Relaxed structures from a DFT study of the aqueous oxidation of the Ge-Ge bond of GeH2(GeH3)-GeH3 (a cluster model of germanium) by Cl2; 3 further explicit waters, one-step oxidation

They can include metastable forms and fragments. Learned potentials proposed many of the starting structures.

The reactants' complex (2 Cl, 3 Ge, 14 H and 3 O atoms, singlet), relaxed in B3LYP-D4 in a continuum of water:
22
pbc="F F F"
Ge -1.617 -1.548 0.879
Ge -1.553 0.888 0.845
Ge -2.129 1.766 -1.354
Cl 1.683 1.552 -1.399
Cl 2.201 3.48 -0.805
O 1.992 -0.403 2.125
O 2.147 -2.111 -0.029
O 1.008 -0.704 -2.042
H -0.772 -2.124 2.035
H -1.085 -2.126 -0.447
H -3.072 -2.032 1.057
H -2.539 1.441 1.9
H -0.147 1.389 1.252
H -1.561 3.185 -1.564
H -3.664 1.832 -1.507
H -1.581 0.853 -2.468
H 2.756 0.193 2.179
H 1.239 0.185 1.947
H 2.139 -1.509 0.756
H 3.085 -2.277 -0.21
H 1.413 -1.244 -1.311
H 0.058 -0.685 -1.839

The products' complex (2 Cl, 3 Ge, 14 H and 3 O atoms, singlet), relaxed in B3LYP-D4 in a continuum of water:
22
pbc="F F F"
Ge 2.667 -1.123 0.787
Ge 0.35 -1.855 0.942
Ge -0.347 0.482 -2.413
Cl 0.722 -1.182 -3.546
Cl -1.723 2.716 -0.805
O -0.593 -0.356 1.669
O -2.865 0.208 0.636
O 0.452 1.951 1.296
H 3.206 -0.888 2.207
H 3.466 -2.24 0.095
H 2.739 0.174 -0.034
H -0.402 -2.114 -0.37
H 0.036 -2.929 1.994
H -0.349 1.597 -3.456
H 0.591 0.66 -1.227
H -1.696 -0.17 -2.128
H -0.114 0.548 1.552
H -1.532 -0.207 1.271
H -3.123 -0.435 -0.044
H -2.604 1.021 0.133
H 1.298 1.849 0.83
H -0.177 2.291 0.61

A reactant or product on its own (1 Cl, 1 Ge and 3 H atoms, singlet), relaxed in B3LYP-D4 in a continuum of water:
5
pbc="F F F"
Cl 0.593 1.013 1.639
Ge -0.061 -0.105 -0.169
H 1.142 -0.061 -1.116
H -0.394 -1.512 0.335
H -1.279 0.664 -0.689
